Relaxed structures from a DFT study of W substituting for Co at the Σ11 (113)[1-10] symmetric tilt grain boundary in fluorite CoSi2

They can include metastable forms and reference structures, such as a clean host or a free molecule. Learned potentials proposed many of the starting structures, and made any amorphous part.

A slab (Co59Si120W, net moment 1.2 μB), relaxed in r2SCAN with the first 26 atoms held:
180
Lattice="9.3966 6.233 0 -5.638 6.233 0 0 0 36.9" pbc="T T F"
Si 1.898 6.158 16.86
Si 3.777 12.391 16.86
Si -1.894 6.297 16.988
Si 5.623 6.297 16.988
Co -0.006 2.196 17.152
Co 1.874 8.429 17.152
Si -3.769 4.502 17.34
Si 3.748 4.502 17.34
Si -0.004 4.662 17.339
Si 1.875 10.895 17.339
Co -3.834 6.801 18.39
Co 3.683 6.801 18.39
Co 0.057 6.857 18.439
Co 7.574 6.857 18.439
Si -1.757 2.994 18.504
Si 1.75 2.966 18.503
Si 0.123 9.226 18.504
Si 3.63 9.199 18.503
Si -3.775 4.689 19.567
Si 3.742 4.689 19.567
Si 0.009 4.753 19.599
Si 1.889 10.986 19.599
Si -1.894 6.41 19.857
Si 5.624 6.41 19.857
Si 0.006 0.122 19.954
Si 1.886 6.355 19.954
Si 2.102 9.499 6.383
Si -0.478 3.515 6.498
Si 0.451 7.832 6.523
Co 7.532 5.508 6.825
Co -0.22 5.675 6.841
Si 7.443 7.8 7.208
Si 1.897 1.561 7.323
Si 3.574 7.816 7.302
Si -2.326 5.608 7.564
Si 1.824 6.128 7.838
Si 5.666 6.063 7.947
Si 3.659 12.378 7.98
W -1.487 7.882 8.1
Co 0.037 2.175 8.296
Co 5.522 8.304 8.371
Co 1.594 8.387 8.48
Si 3.84 4.172 8.595
Si 0.042 4.442 8.743
Si -3.82 4.303 8.763
Si 1.838 10.637 8.768
Si 1.97 2.65 9.54
Si -1.905 2.727 9.53
Si 3.621 8.919 9.577
Co 1.995 4.933 9.803
Co -1.847 5.093 9.845
Si -0.02 8.985 9.829
Co 3.745 11.223 9.909
Co 5.567 4.997 9.96
Si -0.002 1.037 10.359
Si 1.857 7.211 10.412
Si 5.617 7.258 10.38
Si -1.844 7.261 10.521
Si 0.053 5.549 11.102
Si -3.767 5.564 11.118
Si 7.498 5.59 11.123
Si 3.743 5.569 11.189
Co 7.511 7.861 11.549
Co 1.875 1.603 11.579
Co 3.75 7.823 11.598
Co 0.019 7.79 11.731
Si -1.882 3.912 11.895
Si 1.894 3.882 11.92
Si 3.759 10.107 11.945
Si 5.621 3.872 12.029
Si -0.007 2.156 12.783
Si 1.902 8.402 12.833
Si 5.636 8.397 12.794
Si -1.894 8.387 12.85
Co -3.754 4.458 13.135
Co 0.005 4.456 13.093
Co 1.886 10.717 13.12
Co 3.742 4.449 13.183
Si -3.772 6.72 13.597
Si 3.756 6.716 13.616
Si 7.523 6.739 13.582
Si 0.004 6.687 13.686
Si -1.873 5.016 14.327
Si 1.865 5.021 14.345
Si 3.759 11.266 14.333
Si 5.642 5.033 14.358
Co -0.004 1.048 14.872
Co -1.894 7.253 14.894
Co 1.887 7.273 14.892
Co 5.643 7.269 14.869
Si 3.757 3.309 15.143
Si -0.011 3.355 15.051
Si 1.874 9.595 15.066
Si 5.643 9.557 15.113
Si 1.94 1.594 16.064
Si -0.084 7.847 16.08
Si 3.835 7.831 16.06
Si 7.438 7.854 16.064
Co -1.856 3.932 16.392
Co 1.843 3.879 16.384
Co 5.66 3.927 16.398
Co 3.728 10.116 16.378
Co 1.869 4.016 20.518
Co -1.877 4.079 20.499
Co 5.641 4.079 20.499
Co 3.748 10.249 20.517
Si 1.879 1.738 20.759
Si -0.006 8 20.758
Si 3.758 7.971 20.76
Si 7.511 8 20.758
Si -0.013 3.453 21.746
Si 3.764 3.459 21.745
Si 1.866 9.687 21.745
Si 5.643 9.692 21.744
Co -0.004 1.18 21.95
Co -1.881 7.415 21.93
Co 1.876 7.413 21.95
Co 5.635 7.415 21.931
Si -1.888 5.171 22.52
Si 1.877 5.164 22.509
Si 5.63 5.171 22.52
Si 3.756 11.397 22.509
Si -3.757 6.849 23.203
Si 3.76 6.848 23.203
Si -0.006 6.861 23.221
Si 7.511 6.861 23.22
Co -3.765 4.593 23.724
Co -0.001 4.601 23.704
Co 3.752 4.593 23.724
Co 1.878 10.834 23.704
Si -0.01 2.302 24.013
Si -1.891 8.521 24.03
Si 1.869 8.535 24.013
Si 5.626 8.521 24.03
Si -1.874 4.027 24.89
Si 1.869 4.009 24.887
Si 5.643 4.027 24.89
Si 3.748 10.242 24.887
Co 1.843 1.704 25.224
Co 3.723 7.938 25.224
Co 0.012 7.976 25.238
Co 7.529 7.976 25.238
Si -3.77 5.705 25.711
Si 0.033 5.728 25.675
Si 3.747 5.705 25.711
Si 7.55 5.728 25.675
Si -1.886 7.408 26.418
Si 5.631 7.408 26.418
Si -0.024 1.167 26.505
Si 1.855 7.4 26.505
Co 1.842 5.126 26.946
Co -1.815 5.177 26.904
Co 5.702 5.177 26.904
Co 3.721 11.359 26.947
Si 1.808 2.824 27.175
Si -1.876 2.875 27.232
Si 0.004 9.108 27.232
Si 3.688 9.057 27.176
Si -3.681 4.613 28.012
Si 3.836 4.613 28.012
Si -0.068 4.551 28.166
Si 1.812 10.784 28.167
Co -1.944 8.599 28.337
Co 5.573 8.599 28.337
Co -0.043 2.299 28.575
Co 1.837 8.532 28.575
Si 0.01 0.061 28.933
Si -1.862 6.331 28.938
Si 1.89 6.294 28.933
Si 5.656 6.331 28.938
Co 1.912 3.968 29.229
Co 3.792 10.201 29.23
Si 1.911 1.695 29.65
Si 3.79 7.928 29.65
Si -0.124 8.047 29.569
Si 7.393 8.047 29.569
Co -3.761 5.688 29.964
Co 3.756 5.688 29.964
Si 3.922 3.505 30.415
Si 5.802 9.738 30.415

A slab (Co59Si120W, net moment 1.2 μB), relaxed in r2SCAN with the first 26 atoms held:
180
Lattice="9.3966 6.233 0 -5.638 6.233 0 0 0 36.9" pbc="T T F"
Si 1.898 6.158 16.86
Si 3.777 12.391 16.86
Si -1.894 6.297 16.988
Si 5.623 6.297 16.988
Co -0.006 2.196 17.152
Co 1.874 8.429 17.152
Si -3.769 4.502 17.34
Si 3.748 4.502 17.34
Si -0.004 4.662 17.339
Si 1.875 10.895 17.339
Co -3.834 6.801 18.39
Co 3.683 6.801 18.39
Co 0.057 6.857 18.439
Co 7.574 6.857 18.439
Si -1.757 2.994 18.504
Si 1.75 2.966 18.503
Si 0.123 9.226 18.504
Si 3.63 9.199 18.503
Si -3.775 4.689 19.567
Si 3.742 4.689 19.567
Si 0.009 4.753 19.599
Si 1.889 10.986 19.599
Si -1.894 6.41 19.857
Si 5.624 6.41 19.857
Si 0.006 0.122 19.954
Si 1.886 6.355 19.954
Si -0.039 3.755 6.515
Si 1.893 9.809 6.487
W 7.243 6.109 6.552
Co -0.167 6.084 6.942
Si -1.769 2.218 7.118
Si 1.59 1.975 7.23
Si 0.161 8.313 7.235
Si 3.476 8.134 7.29
Si -0.09 0.325 7.886
Si 5.307 6.02 7.949
Si -2.118 6.004 7.965
Si 1.843 6.546 7.97
Co -1.951 8.254 8.202
Co 5.581 8.267 8.196
Si -3.745 4.354 8.639
Si 1.873 11.183 8.597
Co -0.109 2.631 8.699
Si 3.759 4.333 8.673
Si 0.058 4.845 8.718
Co 1.809 8.976 8.783
Si -2.113 2.655 9.644
Si 1.957 2.781 9.599
Si -0.24 8.9 9.645
Si 3.909 8.986 9.611
Co 1.976 5.128 9.845
Co 3.792 11.301 9.804
Co -1.836 4.878 9.976
Co 5.677 4.887 9.967
Si -1.911 7.187 10.332
Si 5.617 7.187 10.338
Si -0.021 1.08 10.398
Si 1.877 7.343 10.44
Si -3.749 5.564 11.128
Si 0.044 5.572 11.15
Si 7.553 5.571 11.135
Si 3.803 5.573 11.168
Co 1.897 1.607 11.566
Co -0.055 7.79 11.618
Co 3.793 7.848 11.582
Co 7.466 7.785 11.626
Si 1.908 3.917 11.917
Si 3.781 10.152 11.923
Si -1.896 3.837 12.014
Si 5.623 3.839 12.016
Si -0.008 2.143 12.793
Si -1.901 8.4 12.832
Si 1.872 8.383 12.8
Si 5.627 8.403 12.84
Co 0.017 4.446 13.111
Co 1.89 10.686 13.108
Co -3.768 4.474 13.16
Co 3.754 4.464 13.171
Si -3.765 6.729 13.598
Si -0.001 6.7 13.625
Si 3.755 6.727 13.605
Si 7.519 6.702 13.63
Si -1.871 5.024 14.342
Si 1.874 5.025 14.345
Si 3.751 11.26 14.342
Si 5.646 5.025 14.35
Co -0.003 1.044 14.873
Co -1.879 7.262 14.881
Co 1.873 7.278 14.871
Co 5.636 7.265 14.885
Si 3.759 3.317 15.133
Si -0.007 3.35 15.062
Si 1.872 9.586 15.062
Si 5.638 9.557 15.128
Si 1.947 1.595 16.057
Si 3.825 7.829 16.06
Si -0.083 7.85 16.079
Si 7.435 7.851 16.079
Co -1.857 3.931 16.395
Co 1.846 3.877 16.384
Co 5.661 3.929 16.396
Co 3.725 10.112 16.382
Co 1.869 4.015 20.518
Co -1.876 4.079 20.498
Co 5.641 4.078 20.498
Co 3.749 10.249 20.517
Si 1.878 1.738 20.759
Si -0.006 7.999 20.758
Si 3.758 7.971 20.759
Si 7.512 8 20.758
Si -0.013 3.453 21.745
Si 3.764 3.459 21.744
Si 1.867 9.686 21.745
Si 5.644 9.692 21.744
Co -0.004 1.18 21.95
Co -1.882 7.415 21.93
Co 1.876 7.414 21.95
Co 5.636 7.415 21.93
Si -1.888 5.171 22.52
Si 1.877 5.164 22.509
Si 5.629 5.171 22.52
Si 3.756 11.397 22.509
Si -3.758 6.849 23.203
Si 3.76 6.849 23.203
Si -0.007 6.861 23.22
Si 7.511 6.861 23.22
Co -3.765 4.593 23.724
Co -0.001 4.602 23.704
Co 3.752 4.593 23.724
Co 1.878 10.835 23.703
Si -0.01 2.302 24.013
Si -1.891 8.521 24.029
Si 1.869 8.535 24.013
Si 5.626 8.521 24.029
Si -1.874 4.027 24.89
Si 1.869 4.009 24.887
Si 5.643 4.027 24.889
Si 3.748 10.242 24.886
Co 1.843 1.705 25.224
Co 3.723 7.937 25.224
Co 0.012 7.976 25.238
Co 7.529 7.976 25.238
Si -3.77 5.705 25.711
Si 0.033 5.728 25.675
Si 3.747 5.705 25.711
Si 7.55 5.728 25.675
Si -1.886 7.407 26.417
Si 5.631 7.407 26.417
Si -0.024 1.167 26.505
Si 1.855 7.4 26.505
Co 1.841 5.125 26.946
Co -1.815 5.177 26.904
Co 5.702 5.177 26.904
Co 3.721 11.358 26.946
Si 1.808 2.824 27.175
Si -1.876 2.875 27.232
Si 0.003 9.108 27.232
Si 3.687 9.057 27.175
Si -3.681 4.613 28.012
Si 3.836 4.612 28.012
Si -0.068 4.551 28.167
Si 1.812 10.784 28.166
Co -1.944 8.599 28.337
Co 5.573 8.599 28.337
Co -0.043 2.299 28.575
Co 1.836 8.532 28.575
Si 0.01 0.06 28.933
Si -1.862 6.331 28.938
Si 1.89 6.293 28.933
Si 5.655 6.331 28.937
Co 1.912 3.967 29.229
Co 3.792 10.2 29.229
Si 1.911 1.694 29.65
Si 3.79 7.928 29.65
Si -0.124 8.047 29.569
Si 7.393 8.047 29.569
Co -3.762 5.687 29.964
Co 3.756 5.687 29.964
Si 3.923 3.505 30.415
Si 5.801 9.738 30.415

A slab (Co59Si120W), relaxed in r2SCAN with the first 26 atoms held:
180
Lattice="9.3966 6.233 0 -5.638 6.233 0 0 0 36.9" pbc="T T F"
Si 1.898 6.158 16.86
Si 3.777 12.391 16.86
Si -1.894 6.297 16.988
Si 5.623 6.297 16.988
Co -0.006 2.196 17.152
Co 1.874 8.429 17.152
Si -3.769 4.502 17.34
Si 3.748 4.502 17.34
Si -0.004 4.662 17.339
Si 1.875 10.895 17.339
Co -3.834 6.801 18.39
Co 3.683 6.801 18.39
Co 0.057 6.857 18.439
Co 7.574 6.857 18.439
Si -1.757 2.994 18.504
Si 1.75 2.966 18.503
Si 0.123 9.226 18.504
Si 3.63 9.199 18.503
Si -3.775 4.689 19.567
Si 3.742 4.689 19.567
Si 0.009 4.753 19.599
Si 1.889 10.986 19.599
Si -1.894 6.41 19.857
Si 5.624 6.41 19.857
Si 0.006 0.122 19.954
Si 1.886 6.355 19.954
Si -0.041 3.755 6.515
Si 1.891 9.809 6.487
W 7.241 6.109 6.553
Co -0.167 6.085 6.942
Si -1.771 2.219 7.117
Si 1.588 1.976 7.23
Si 0.158 8.314 7.235
Si 3.475 8.134 7.291
Si -0.092 0.326 7.886
Si 5.305 6.021 7.949
Si -2.118 6.004 7.966
Si 1.841 6.547 7.971
Co -1.953 8.255 8.202
Co 5.58 8.267 8.197
Si -3.746 4.355 8.639
Si 1.872 11.183 8.597
Co -0.112 2.631 8.698
Si 3.757 4.334 8.673
Si 0.057 4.845 8.718
Co 1.807 8.976 8.783
Si -2.114 2.656 9.644
Si 1.955 2.782 9.599
Si -0.242 8.901 9.645
Si 3.908 8.988 9.611
Co 1.975 5.129 9.846
Co 3.792 11.302 9.804
Co -1.837 4.879 9.976
Co 5.675 4.887 9.968
Si -1.913 7.188 10.332
Si 5.616 7.187 10.338
Si -0.022 1.082 10.397
Si 1.876 7.343 10.44
Si -3.75 5.565 11.128
Si 7.553 5.571 11.135
Si 0.043 5.573 11.15
Si 3.802 5.574 11.169
Co 1.896 1.608 11.567
Co -0.056 7.791 11.618
Co 3.792 7.85 11.582
Co 7.465 7.786 11.627
Si 1.907 3.918 11.918
Si 3.78 10.153 11.923
Si -1.896 3.838 12.014
Si 5.622 3.84 12.017
Si -0.009 2.144 12.793
Si -1.901 8.4 12.833
Si 1.871 8.384 12.8
Si 5.627 8.404 12.84
Co 0.016 4.446 13.111
Co 1.89 10.686 13.108
Co -3.768 4.475 13.16
Co 3.753 4.465 13.171
Si -3.766 6.73 13.598
Si -0.001 6.701 13.625
Si 3.754 6.728 13.605
Si 7.518 6.702 13.63
Si -1.872 5.025 14.343
Si 1.873 5.026 14.345
Si 3.751 11.261 14.342
Si 5.646 5.026 14.351
Co -0.004 1.045 14.873
Co -1.88 7.262 14.881
Co 1.872 7.278 14.871
Co 5.636 7.266 14.885
Si 3.759 3.317 15.133
Si -0.007 3.351 15.062
Si 1.872 9.587 15.062
Si 5.638 9.557 15.128
Si 1.947 1.595 16.057
Si 3.825 7.829 16.06
Si -0.083 7.85 16.079
Si 7.435 7.852 16.079
Co -1.857 3.931 16.395
Co 1.846 3.877 16.384
Co 5.661 3.929 16.396
Co 3.725 10.112 16.382
Co 1.869 4.015 20.518
Co -1.876 4.079 20.498
Co 5.641 4.078 20.498
Co 3.749 10.249 20.517
Si 1.878 1.738 20.759
Si -0.006 7.999 20.758
Si 3.758 7.97 20.759
Si 7.512 8 20.758
Si -0.013 3.453 21.745
Si 3.764 3.459 21.744
Si 1.867 9.686 21.745
Si 5.644 9.692 21.744
Co -1.882 7.415 21.93
Co 1.875 7.414 21.95
Co 5.636 7.415 21.93
Co -0.004 1.18 21.95
Si -1.888 5.171 22.52
Si 1.876 5.164 22.509
Si 5.629 5.171 22.52
Si 3.756 11.396 22.509
Si -3.758 6.849 23.203
Si 3.76 6.849 23.203
Si -0.007 6.861 23.22
Si 7.51 6.861 23.22
Co -3.765 4.593 23.724
Co -0.002 4.601 23.704
Co 3.752 4.594 23.724
Co 1.877 10.835 23.703
Si -0.01 2.302 24.013
Si -1.892 8.521 24.029
Si 1.869 8.535 24.013
Si 5.626 8.521 24.029
Si -1.875 4.027 24.89
Si 1.869 4.009 24.886
Si 5.643 4.027 24.89
Si 3.748 10.242 24.886
Co 1.843 1.705 25.224
Co 3.723 7.937 25.224
Co 0.011 7.976 25.238
Co 7.528 7.976 25.238
Si -3.77 5.705 25.711
Si 0.032 5.728 25.675
Si 3.747 5.705 25.711
Si 7.55 5.728 25.675
Si -1.887 7.407 26.418
Si 5.631 7.407 26.418
Si -0.025 1.166 26.504
Si 1.855 7.399 26.504
Co 1.842 5.125 26.945
Co -1.816 5.176 26.905
Co 5.702 5.176 26.905
Co 3.721 11.358 26.945
Si 1.806 2.823 27.177
Si -1.876 2.875 27.232
Si 0.003 9.108 27.232
Si 3.686 9.056 27.176
Si -3.681 4.614 28.015
Si 3.836 4.614 28.015
Si -0.068 4.549 28.166
Si 1.812 10.782 28.166
Co -1.945 8.6 28.336
Co 5.572 8.6 28.336
Co -0.044 2.296 28.575
Co 1.836 8.529 28.575
Si 0.014 0.059 28.932
Si -1.862 6.332 28.939
Si 1.893 6.292 28.932
Si 5.655 6.332 28.938
Co 1.911 3.969 29.23
Co 3.79 10.202 29.23
Si -0.125 8.046 29.568
Si 7.392 8.046 29.568
Si 1.912 1.697 29.657
Si 3.792 7.93 29.657
Co -3.76 5.688 29.97
Co 3.758 5.688 29.97
Si 3.92 3.503 30.416
Si 5.8 9.736 30.416
